Relaxed point defects in W4Ta5C10 (P-1)

Each is one defect in a periodic cell, named by the atoms that it adds and removes. Nearby atoms may have rearranged, and its site needn't be the most stable one. Unless it was free, the lattice is the bulk crystal's, which may come from another functional.

One interstitial He atom (C10HeTa5W4), relaxed in r2SCAN with the lattice free:
20
Lattice="5.4059 0.0083 -0.0114 4.4978 5.3548 -0.0136 6.305 12.9735 7.4331" pbc="T T T"
He 0 0 0
C 6.317 2.107 0.358
W 7.16 4.182 0.832
C 8.103 5.988 1.076
W 4.326 2.514 1.359
C 5.412 4.563 1.842
Ta 6.194 6.65 2.078
C 7.187 8.569 2.58
Ta 3.68 5.209 2.945
C 4.478 7.181 3.345
Ta 5.401 9.164 3.71
C 11.731 11.155 4.063
Ta 12.529 13.128 4.463
C 9.022 9.768 4.828
Ta 10.015 11.686 5.33
C 10.796 13.774 5.566
W 11.883 15.823 6.049
C 8.106 12.348 6.332
W 9.049 14.155 6.576
C 9.892 16.229 7.05
